Relaxed point defects in Hf3C2O (C2/m)

Each is one defect in a periodic cell, named by the atoms that it adds and removes. Nearby atoms may have rearranged, and its site needn't be the most stable one. Unless it was free, the lattice is the bulk crystal's, which may come from another functional.

One interstitial C atom (C25Hf36O12), relaxed in r2SCAN with the lattice free:
73
Lattice="-1.491 4.9167 -8.3666 -1.491 -4.9167 -8.3666 -10.9147 0 -0.0474" pbc="T T T"
Hf -7.076 -0.024 -16.064
O -10.984 -0.514 -15.401
Hf -3.932 0.002 -14.636
C -7.937 -0.013 -14.012
Hf -11.931 -0.025 -13.306
Hf -6.476 -1.646 -13.241
Hf -6.448 1.635 -13.228
C -10.45 -1.643 -12.648
C -4.979 -0.002 -12.601
C -10.42 1.635 -12.644
Hf -3.488 -1.641 -11.971
Hf -8.943 -0.013 -11.958
Hf -3.486 1.635 -11.984
C -7.45 -1.634 -11.171
C -1.999 0.003 -11.203
C -7.448 1.635 -11.18
Hf -6.054 -3.281 -10.584
Hf -11.45 -1.702 -10.602
Hf -6.034 -0.018 -10.58
Hf -11.51 1.635 -10.633
Hf -6.034 3.289 -10.58
C -10.049 -3.281 -9.968
O -9.92 0.055 -9.767
O -9.92 3.216 -9.767
O -4.472 -1.607 -9.736
O -4.49 1.635 -9.725
Hf -2.897 -3.281 -9.182
Hf -2.875 -0.005 -9.189
Hf -8.306 1.635 -9.15
Hf -2.875 3.276 -9.189
Hf -8.409 -1.726 -9.104
C -6.721 -3.281 -8.476
C -1.557 -1.634 -8.423
C -6.947 0.002 -8.43
C -1.553 1.635 -8.437
C -6.947 3.269 -8.43
Hf -11.08 -3.281 -7.84
O -9.024 -3.281 -7.815
Hf -5.585 -1.622 -7.697
Hf -11.104 0.02 -7.736
Hf -5.594 1.635 -7.69
Hf -11.104 3.25 -7.736
O -3.958 -3.281 -7.11
O -3.998 -0.008 -7.12
O -9.468 1.635 -7.138
O -3.998 3.278 -7.12
O -9.493 -1.132 -7.034
Hf -2.441 -1.648 -6.269
Hf -7.891 0.012 -6.265
Hf -2.476 1.635 -6.278
Hf -7.891 3.258 -6.265
Hf -7.79 -3.281 -6.227
C -1.016 -3.281 -5.684
C -1.043 0.007 -5.659
C -6.443 1.635 -5.671
C -1.043 3.263 -5.659
C -6.446 -1.633 -5.645
Hf -10.44 -1.622 -4.94
Hf -4.985 0 -4.875
Hf -10.465 1.635 -4.926
C -8.959 -0.004 -4.281
C -3.488 -1.644 -4.234
C -3.49 1.635 -4.236
Hf -7.452 -1.633 -3.591
Hf -1.997 -0.005 -3.604
Hf -7.478 1.635 -3.543
C -0.508 -1.649 -2.837
C -5.959 -0.012 -2.804
C -0.539 1.635 -2.842
Hf -9.959 0.055 -2.236
O -2.981 -0.039 -1.369
Hf -6.918 0.08 -0.738
C -0.066 -0.012 -0.057
